Relaxed structures: Fd-3m NdMg2(111) on Fm-3m DyH2(111)

1 cell of NdMg2(111) on 3 of DyH2(111), with [1-10] along [1-21]; the film is strained by +3.5% and +3.5% in the plane and −4.0% along its normal. The learned potential PET-MAD placed the film on the substrate, for up to three pairs of terminations. DFT then relaxed up to 6 Å on each side of the interface, with the rest of the substrate held and the rest of the film rigid, and the same atoms of each slab alone.

The interface (12 Dy, 24 H, 12 Mg and 6 Nd atoms), relaxed in r2SCAN+rVV10:
54
Lattice="0 6.3298 0 -5.4817 -3.1649 0 0 0 38.4" pbc="T T F"
H -1.833 -1.051 6.642
H -3.661 2.114 6.642
H -0.006 2.114 6.642
Dy -3.662 -0.003 7.574
Dy -0.007 -0.003 7.574
Dy -1.835 3.162 7.574
H -3.666 -2.113 8.254
H -1.839 1.052 8.254
H -0.012 4.217 8.254
H -3.663 -0.001 9.763
H -0.009 -0.001 9.763
H -1.836 3.164 9.763
Dy -3.661 -2.113 10.542
Dy -1.834 1.051 10.542
Dy -0.007 4.216 10.542
H -1.835 -1.056 11.289
H -3.663 2.109 11.289
H -0.008 2.109 11.289
H -3.66 -2.112 12.78
H -1.831 1.054 12.772
H -0.005 4.219 12.774
Dy -1.837 -1.05 13.514
Dy -3.654 2.108 13.516
Dy -0.007 2.105 13.516
H -3.662 -0.002 14.298
H -1.827 3.167 14.296
H -0.002 6.323 14.295
H -5.473 -1.065 15.753
H -1.844 -1.059 15.754
H -3.652 2.124 15.753
Dy -3.664 0.032 16.53
Dy -1.795 3.156 16.53
Dy -0.022 6.303 16.529
H -3.656 -2.11 17.13
H -0.002 4.219 17.103
H -1.826 1.055 17.332
Mg -0.006 4.22 19.264
Nd -3.665 4.213 19.403
Nd -1.825 1.059 19.72
Mg -4.603 -0.469 22.057
Mg -4.595 2.567 22.06
Mg -1.748 4.218 22.05
Nd -1.821 1.041 23.697
Mg -3.638 4.228 24.417
Nd -5.465 1.063 25.165
Mg -5.466 -2.106 26.818
Mg -2.725 -0.522 26.815
Mg -2.724 2.645 26.816
Nd -5.47 1.063 28.691
Mg -1.81 1.058 29.244
Nd -3.643 4.222 29.915
Mg -0.911 -0.522 31.643
Mg -3.64 1.06 31.645
Mg -0.905 2.637 31.645

The strained slab of Fd-3m NdMg2(111) alone (12 Mg and 6 Nd atoms), relaxed in r2SCAN+rVV10:
18
Lattice="0 6.3298 0 -5.4817 -3.1649 0 0 0 25.6" pbc="T T F"
Nd -3.621 -2.082 6.628
Mg -5.466 1.052 6.846
Nd -1.823 1.029 7.654
Mg -4.569 -0.502 9.427
Mg -4.562 2.616 9.419
Mg -1.777 4.216 9.427
Nd -1.8 1.07 11.177
Mg -3.635 4.221 11.837
Nd -5.462 1.056 12.586
Mg -5.463 -2.112 14.238
Mg -2.722 -0.529 14.236
Mg -2.72 2.638 14.236
Nd -5.466 1.057 16.111
Mg -1.807 1.052 16.664
Nd -3.639 4.215 17.336
Mg -3.637 1.054 19.066
Mg -0.901 2.631 19.065
Mg -0.907 5.801 19.063

The interface (12 Dy, 24 H, 12 Mg and 6 Nd atoms), relaxed in r2SCAN+rVV10:
54
Lattice="0 6.3298 0 -5.4817 -3.1649 0 0 0 38.4" pbc="T T F"
H -1.833 -1.051 6.642
H -3.661 2.114 6.642
H -0.006 2.114 6.642
Dy -3.662 -0.003 7.574
Dy -0.007 -0.003 7.574
Dy -1.835 3.162 7.574
H -3.666 -2.113 8.254
H -1.839 1.052 8.254
H -0.012 4.217 8.254
H -3.663 -0.001 9.762
H -0.009 -0.001 9.762
H -1.836 3.164 9.762
Dy -3.661 -2.113 10.541
Dy -1.834 1.051 10.541
Dy -0.007 4.216 10.541
H -1.835 -1.056 11.289
H -3.663 2.109 11.289
H -0.008 2.109 11.289
H -3.644 -2.099 12.768
H -1.852 1.063 12.767
H -0.006 4.199 12.767
Dy -1.805 -1.037 13.518
Dy -3.691 2.129 13.519
Dy -0.01 2.075 13.518
H -3.66 0 14.239
H -1.833 3.165 14.236
H -0.005 0 14.386
H -3.706 2.137 15.76
H -0.005 2.054 15.76
H -1.781 5.299 15.76
Dy -3.656 -0.001 16.412
Dy -1.829 3.163 16.419
Dy -0.001 6.328 16.711
H -3.581 -2.057 17.13
H -5.477 0.963 17.139
H -1.915 1.093 17.139
Mg -5.478 0.141 19.165
Mg -2.594 1.49 19.16
Mg -2.888 4.653 19.163
Nd -5.477 3.145 20.983
Mg -1.821 3.156 21.551
Nd -3.645 -0.003 22.149
Mg -0.907 1.569 24.019
Mg -3.649 3.148 24.021
Mg -0.908 4.732 24.019
Nd -3.641 -0.02 25.676
Mg -5.476 3.152 26.417
Nd -1.821 3.152 27.165
Mg -4.551 1.555 28.849
Mg -4.552 -1.583 28.853
Mg -1.84 -0.014 28.853
Nd -1.822 3.15 30.564
Mg -3.657 -0.016 31.423
Nd -5.479 3.144 31.716

The strained slab of Fd-3m NdMg2(111) alone (12 Mg and 6 Nd atoms), relaxed in r2SCAN+rVV10:
18
Lattice="0 6.3298 0 -5.4817 -3.1649 0 0 0 25.6" pbc="T T F"
Mg -2.739 1.585 6.538
Mg -0.003 3.148 6.541
Mg -2.754 4.735 6.541
Nd -0.007 6.318 8.354
Mg -1.824 3.17 8.929
Nd -3.639 0.025 9.373
Mg -0.909 1.584 11.366
Mg -3.651 3.163 11.368
Mg -0.911 4.747 11.365
Nd -3.643 -0.005 13.023
Mg -5.478 -3.163 13.763
Nd -1.823 3.167 14.512
Mg -4.554 -1.568 16.2
Mg -1.842 0.001 16.2
Mg -4.553 1.57 16.196
Nd -1.824 3.165 17.911
Mg -3.66 -0.001 18.77
Nd -5.481 3.159 19.062
